Relaxed structures from a DFT study of MgCp2 adsorbed on fluorinated monoclinic HfO2(001), with 7.6 bridging F per nm²

They can include metastable forms and reference structures, such as a clean host or a free molecule. Learned potentials proposed many of the starting structures, and made any amorphous part.

A slab (C10F16H10Hf32MgO56), relaxed in r2SCAN+rVV10 with the first 28 atoms held:
125
Lattice="10.179 0 0 0 10.3684 0 0 0 31" pbc="T T F"
F 4.031 1.17 5
F 9.121 1.17 5
F 4.032 6.354 5
F 9.121 6.354 5
O 4.256 3.743 5.235
O 9.346 3.743 5.235
O 4.256 8.927 5.235
O 9.346 8.927 5.235
F 1.398 0.967 5.609
F 6.487 0.967 5.609
F 1.398 6.151 5.609
F 6.488 6.151 5.609
Hf 3.034 4.912 6.149
Hf 8.123 4.912 6.149
Hf 3.034 10.096 6.149
Hf 8.123 10.096 6.149
Hf 0.001 2.387 6.374
Hf 5.09 2.387 6.374
Hf 0.001 7.572 6.374
Hf 5.09 7.572 6.374
O 1.676 3.53 6.748
O 6.765 3.53 6.748
O 1.676 8.714 6.748
O 6.765 8.714 6.748
O 3.606 1.24 7.465
O 8.695 1.24 7.466
O 3.606 6.424 7.466
O 8.695 6.424 7.465
O 4.041 3.888 7.77
O 9.123 3.889 7.778
O 4.038 9.072 7.766
O 9.126 9.071 7.768
O 0.854 1.596 8.257
O 5.942 1.599 8.261
O 0.849 6.781 8.266
O 5.947 6.779 8.264
Hf 2.46 2.774 8.662
Hf 7.543 2.78 8.673
Hf 2.461 7.954 8.659
Hf 7.552 7.957 8.667
Hf 4.704 0.227 9.107
Hf 9.794 0.228 9.107
Hf 4.724 5.404 9.119
Hf 9.795 5.41 9.12
O 1.271 4.221 9.442
O 1.265 9.398 9.442
O 6.355 9.397 9.447
O 6.371 4.22 9.473
O 3.139 1.324 10.049
O 8.225 1.327 10.055
O 3.147 6.506 10.051
O 8.224 6.508 10.08
O 3.622 3.844 10.34
O 3.609 9.03 10.332
O 8.701 9.024 10.341
O 8.709 3.854 10.369
O 0.393 0.955 10.935
O 5.489 0.954 10.939
O 0.392 6.128 10.96
O 5.491 6.131 10.965
Hf 2.052 4.936 11.283
Hf 7.165 4.957 11.339
Hf 2.038 10.124 11.273
Hf 7.142 10.131 11.275
Hf 4.307 2.403 11.725
Hf 9.383 2.403 11.741
Hf 4.276 7.575 11.715
Hf 9.364 7.564 11.749
O 0.847 3.532 12.101
O 5.937 3.554 12.125
O 0.801 8.745 12.12
O 5.893 8.755 12.12
O 2.726 1.275 12.621
O 7.799 1.287 12.636
O 2.698 6.461 12.625
O 7.777 6.494 12.714
O 3.175 3.929 12.921
O 3.147 9.11 12.909
O 8.231 9.123 12.911
O 8.283 3.955 12.992
O 0.009 1.581 13.615
O 5.079 1.646 13.64
O 5.037 6.852 13.635
O 10.128 6.839 13.662
Hf 1.68 2.735 13.981
Hf 6.767 2.772 14.007
Hf 1.649 7.966 13.994
Hf 6.72 7.959 13.97
Hf 3.723 0.264 14.233
Hf 8.804 0.254 14.245
Hf 3.712 5.451 14.261
Hf 8.853 5.471 14.466
F 0.202 4.011 14.697
F 5.324 4.178 14.735
F 5.379 9.426 14.741
F 0.272 9.398 14.77
O 2.471 6.625 15.149
O 2.524 1.429 15.178
O 7.605 1.425 15.183
O 7.385 6.565 15.269
F 2.646 4.016 15.37
F 7.684 3.989 15.444
F 7.82 9.124 15.37
F 2.721 9.183 15.371
H 0.771 5.715 16.066
H 4.255 7.843 16.367
C 10.033 5.91 16.608
H 10.129 8.142 16.821
H 3.989 5.202 16.944
Mg 6.943 6.409 17.189
C 9.763 7.192 17.183
C 4.727 7.316 17.179
H 9.468 3.865 17.329
C 9.411 4.937 17.453
C 4.604 5.931 17.458
C 5.457 7.908 18.238
C 8.961 7.018 18.3
H 5.709 8.955 18.322
C 8.733 5.602 18.468
C 5.255 5.671 18.691
H 8.618 7.798 18.966
H 5.309 4.713 19.186
C 5.762 6.896 19.178
H 8.208 5.137 19.291
H 6.307 7.031 20.101

A slab (C10F16H10Hf32MgO56), relaxed in r2SCAN+rVV10 with the first 28 atoms held:
125
Lattice="10.179 0 0 0 10.3684 0 0 0 31" pbc="T T F"
F 4.031 1.17 5
F 9.121 1.17 5
F 4.032 6.354 5
F 9.121 6.354 5
O 4.256 3.743 5.235
O 9.346 3.743 5.235
O 4.256 8.927 5.235
O 9.346 8.927 5.235
F 1.398 0.967 5.609
F 6.487 0.967 5.609
F 1.398 6.151 5.609
F 6.488 6.151 5.609
Hf 3.034 4.912 6.149
Hf 8.123 4.912 6.149
Hf 3.034 10.096 6.149
Hf 8.123 10.096 6.149
Hf 0.001 2.387 6.374
Hf 5.09 2.387 6.374
Hf 0.001 7.572 6.374
Hf 5.09 7.572 6.374
O 1.676 3.53 6.748
O 6.765 3.53 6.748
O 1.676 8.714 6.748
O 6.765 8.714 6.748
O 3.606 1.24 7.465
O 8.695 1.24 7.466
O 3.606 6.424 7.466
O 8.695 6.424 7.465
O 4.041 3.888 7.77
O 9.123 3.889 7.778
O 4.038 9.072 7.766
O 9.126 9.071 7.768
O 0.854 1.596 8.257
O 5.942 1.599 8.261
O 0.849 6.781 8.266
O 5.947 6.779 8.264
Hf 2.46 2.774 8.661
Hf 7.543 2.78 8.673
Hf 2.461 7.954 8.659
Hf 7.552 7.957 8.667
Hf 4.704 0.227 9.107
Hf 9.794 0.228 9.107
Hf 4.723 5.404 9.119
Hf 9.795 5.41 9.12
O 1.271 4.222 9.442
O 1.265 9.398 9.442
O 6.354 9.397 9.447
O 6.371 4.22 9.472
O 3.139 1.324 10.049
O 8.225 1.327 10.055
O 3.147 6.507 10.051
O 8.223 6.508 10.08
O 3.622 3.844 10.339
O 3.608 9.03 10.332
O 8.701 9.024 10.341
O 8.709 3.854 10.369
O 0.393 0.955 10.935
O 5.489 0.955 10.939
O 0.392 6.128 10.96
O 5.491 6.131 10.964
Hf 2.052 4.936 11.282
Hf 7.164 4.957 11.339
Hf 2.037 10.124 11.273
Hf 7.141 10.131 11.275
Hf 4.306 2.403 11.725
Hf 9.383 2.403 11.741
Hf 4.275 7.575 11.715
Hf 9.363 7.564 11.749
O 0.847 3.532 12.1
O 5.937 3.554 12.124
O 0.801 8.745 12.119
O 5.892 8.755 12.12
O 2.725 1.274 12.621
O 7.798 1.287 12.635
O 2.697 6.461 12.625
O 7.777 6.494 12.714
O 3.175 3.929 12.92
O 3.146 9.11 12.909
O 8.23 9.123 12.91
O 8.282 3.955 12.992
O 0.008 1.581 13.614
O 5.079 1.645 13.639
O 5.037 6.851 13.635
O 10.127 6.839 13.662
Hf 1.679 2.735 13.98
Hf 6.767 2.771 14.006
Hf 1.649 7.966 13.994
Hf 6.719 7.959 13.97
Hf 3.723 0.264 14.233
Hf 8.804 0.254 14.244
Hf 3.712 5.451 14.261
Hf 8.852 5.472 14.466
F 0.202 4.013 14.694
F 5.322 4.177 14.734
F 5.377 9.424 14.742
F 0.27 9.398 14.77
O 2.471 6.627 15.148
O 2.525 1.43 15.177
O 7.605 1.425 15.182
O 7.383 6.564 15.269
F 2.643 4.017 15.369
F 7.681 3.99 15.444
F 7.819 9.125 15.368
F 2.719 9.184 15.371
H 0.775 5.721 16.064
H 4.254 7.863 16.388
C 10.036 5.913 16.606
H 10.122 8.144 16.825
H 3.958 5.217 16.925
Mg 6.931 6.393 17.185
C 9.758 7.192 17.183
C 4.721 7.317 17.191
H 9.476 3.864 17.321
C 9.414 4.935 17.446
C 4.587 5.928 17.444
C 8.952 7.012 18.296
C 5.457 7.883 18.26
H 5.718 8.927 18.363
C 8.729 5.595 18.46
C 5.238 5.64 18.672
H 8.603 7.789 18.962
H 5.283 4.673 19.149
C 5.755 6.851 19.181
H 8.205 5.125 19.28
H 6.304 6.964 20.104

A slab (C10F16H10Hf32MgO56), relaxed in r2SCAN+rVV10 with the first 28 atoms held:
125
Lattice="10.179 0 0 0 10.3684 0 0 0 31" pbc="T T F"
F 4.031 1.17 5
F 9.121 1.17 5
F 4.032 6.354 5
F 9.121 6.354 5
O 4.256 3.743 5.235
O 9.346 3.743 5.235
O 4.256 8.927 5.235
O 9.346 8.927 5.235
F 1.398 0.967 5.609
F 6.487 0.967 5.609
F 1.398 6.151 5.609
F 6.488 6.151 5.609
Hf 3.034 4.912 6.149
Hf 8.123 4.912 6.149
Hf 3.034 10.096 6.149
Hf 8.123 10.096 6.149
Hf 0.001 2.387 6.374
Hf 5.09 2.387 6.374
Hf 0.001 7.572 6.374
Hf 5.09 7.572 6.374
O 1.676 3.53 6.748
O 6.765 3.53 6.748
O 1.676 8.714 6.748
O 6.765 8.714 6.748
O 3.606 1.24 7.465
O 8.695 1.24 7.466
O 3.606 6.424 7.466
O 8.695 6.424 7.465
O 4.034 3.89 7.778
O 9.13 3.889 7.77
O 4.036 9.071 7.768
O 9.128 9.073 7.766
O 0.852 1.6 8.261
O 5.944 1.597 8.257
O 0.857 6.78 8.264
O 5.939 6.782 8.266
Hf 2.453 2.781 8.673
Hf 7.549 2.775 8.662
Hf 2.462 7.959 8.667
Hf 7.55 7.955 8.658
Hf 4.705 0.229 9.107
Hf 9.793 0.227 9.107
Hf 4.706 5.41 9.12
Hf 9.813 5.404 9.119
O 6.361 4.222 9.442
O 1.266 9.399 9.446
O 6.355 9.399 9.442
O 1.282 4.221 9.473
O 8.229 1.325 10.05
O 3.136 1.328 10.054
O 3.134 6.51 10.081
O 8.237 6.508 10.051
O 8.711 3.846 10.34
O 3.612 9.026 10.341
O 8.699 9.031 10.332
O 3.62 3.856 10.369
O 0.4 0.956 10.94
O 5.482 0.956 10.936
O 0.402 6.132 10.964
O 5.482 6.13 10.959
Hf 7.142 4.938 11.282
Hf 2.076 4.96 11.339
Hf 2.053 10.133 11.275
Hf 7.128 10.126 11.273
Hf 4.294 2.405 11.742
Hf 9.397 2.405 11.726
Hf 4.275 7.566 11.75
Hf 9.366 7.577 11.714
O 5.936 3.535 12.102
O 0.847 3.558 12.126
O 5.892 8.746 12.118
O 0.805 8.756 12.118
O 2.709 1.29 12.636
O 7.815 1.277 12.621
O 7.788 6.463 12.624
O 2.688 6.497 12.714
O 8.264 3.931 12.92
O 3.142 9.126 12.911
O 8.238 9.113 12.908
O 3.194 3.958 12.992
O 5.098 1.585 13.615
O 10.166 1.653 13.642
O 10.127 6.855 13.634
O 5.041 6.84 13.662
Hf 6.769 2.739 13.982
Hf 1.678 2.777 14.008
Hf 1.631 7.963 13.97
Hf 6.74 7.968 13.993
Hf 3.714 0.258 14.244
Hf 8.812 0.268 14.232
Hf 8.802 5.453 14.258
Hf 3.765 5.474 14.467
F 5.293 4.013 14.7
F 0.236 4.187 14.74
F 0.293 9.436 14.734
F 5.362 9.402 14.765
O 7.563 6.628 15.149
O 2.515 1.429 15.183
O 7.613 1.433 15.178
O 2.303 6.573 15.27
F 2.599 3.992 15.443
F 7.74 4.02 15.371
F 2.73 9.129 15.371
F 7.808 9.187 15.368
H 5.863 5.7 16.07
H 9.364 7.85 16.308
C 4.95 5.916 16.611
H 5.088 8.147 16.804
H 9.117 5.239 16.999
C 9.839 7.364 17.143
Mg 1.873 6.47 17.196
C 4.704 7.208 17.174
H 4.349 3.889 17.355
C 4.311 4.963 17.467
C 9.718 5.995 17.489
C 0.386 8.011 18.172
H 0.634 9.062 18.205
C 3.901 7.061 18.294
C 3.648 5.651 18.477
C 0.187 5.799 18.735
H 3.574 7.854 18.952
C 0.691 7.047 19.162
H 0.246 4.867 19.276
H 3.117 5.205 19.306
H 1.235 7.228 20.078

A slab (C10F16H10Hf32MgO56), relaxed in r2SCAN+rVV10 with the first 28 atoms held:
125
Lattice="10.179 0 0 0 10.3684 0 0 0 31" pbc="T T F"
F 4.031 1.17 5
F 9.121 1.17 5
F 4.032 6.354 5
F 9.121 6.354 5
O 4.256 3.743 5.235
O 9.346 3.743 5.235
O 4.256 8.927 5.235
O 9.346 8.927 5.235
F 1.398 0.967 5.609
F 6.487 0.967 5.609
F 1.398 6.151 5.609
F 6.488 6.151 5.609
Hf 3.034 4.912 6.149
Hf 8.123 4.912 6.149
Hf 3.034 10.096 6.149
Hf 8.123 10.096 6.149
Hf 0.001 2.387 6.374
Hf 5.09 2.387 6.374
Hf 0.001 7.572 6.374
Hf 5.09 7.572 6.374
O 1.676 3.53 6.748
O 6.765 3.53 6.748
O 1.676 8.714 6.748
O 6.765 8.714 6.748
O 3.606 1.24 7.465
O 8.695 1.24 7.466
O 3.606 6.424 7.466
O 8.695 6.424 7.465
O 4.033 3.889 7.782
O 9.13 3.889 7.771
O 4.037 9.072 7.766
O 9.128 9.072 7.765
O 0.853 1.599 8.262
O 5.944 1.597 8.255
O 0.855 6.781 8.265
O 5.939 6.781 8.267
Hf 2.453 2.781 8.676
Hf 7.548 2.776 8.663
Hf 2.462 7.958 8.664
Hf 7.551 7.955 8.659
Hf 4.703 0.231 9.105
Hf 9.794 0.225 9.106
Hf 4.709 5.41 9.123
Hf 9.813 5.404 9.118
O 6.363 4.221 9.449
O 1.262 9.394 9.45
O 6.355 9.402 9.439
O 1.288 4.228 9.467
O 8.23 1.326 10.049
O 8.239 6.506 10.049
O 3.137 1.33 10.057
O 3.136 6.511 10.074
O 8.714 3.845 10.345
O 3.609 9.031 10.335
O 8.698 9.028 10.332
O 3.622 3.858 10.386
O 0.396 0.949 10.939
O 5.489 0.966 10.928
O 0.4 6.125 10.971
O 5.484 6.131 10.962
Hf 7.149 4.943 11.293
Hf 2.072 4.957 11.342
Hf 2.047 10.128 11.279
Hf 7.133 10.132 11.268
Hf 4.302 2.4 11.746
Hf 9.398 2.404 11.724
Hf 4.268 7.572 11.733
Hf 9.364 7.573 11.719
O 0.87 3.526 12.104
O 5.939 3.539 12.112
O 0.802 8.754 12.132
O 5.885 8.759 12.11
O 2.716 1.284 12.639
O 7.825 1.278 12.624
O 7.789 6.471 12.621
O 2.688 6.498 12.692
O 8.276 3.938 12.933
O 3.143 9.122 12.906
O 8.235 9.119 12.901
O 3.187 3.95 13.034
O 0.012 1.62 13.635
O 5.112 1.568 13.609
O 5.02 6.864 13.651
O 10.108 6.861 13.652
Hf 6.783 2.728 13.983
Hf 1.68 2.756 14.004
Hf 1.636 7.94 13.979
Hf 6.729 7.992 13.977
Hf 3.722 0.25 14.242
Hf 8.829 0.247 14.237
Hf 8.793 5.463 14.302
Hf 3.793 5.48 14.445
F 5.288 3.993 14.698
F 0.243 4.155 14.653
F 0.29 9.396 14.773
F 5.367 9.408 14.783
O 7.465 6.612 15.118
O 2.548 1.443 15.193
O 7.634 1.418 15.179
O 2.261 6.503 15.241
F 7.73 4.001 15.378
F 2.738 9.112 15.357
F 7.834 9.158 15.368
F 2.519 4.023 15.544
H 5.853 5.798 16.043
C 4.908 5.905 16.562
H 8.653 5.939 16.579
H 4.72 8.133 16.752
Mg 1.797 5.54 16.949
C 9.551 5.689 17.131
C 4.492 7.151 17.139
H 9.581 3.457 17.188
H 4.617 3.812 17.32
C 4.414 4.869 17.425
C 9.907 4.396 17.61
C 10.12 6.653 18.017
H 9.976 7.723 17.956
C 3.707 6.889 18.242
C 3.665 5.462 18.432
C 0.52 4.566 18.755
H 3.226 7.623 18.872
C 0.636 5.96 19.016
H 0.96 3.772 19.341
H 3.221 4.947 19.27
H 1.187 6.407 19.829
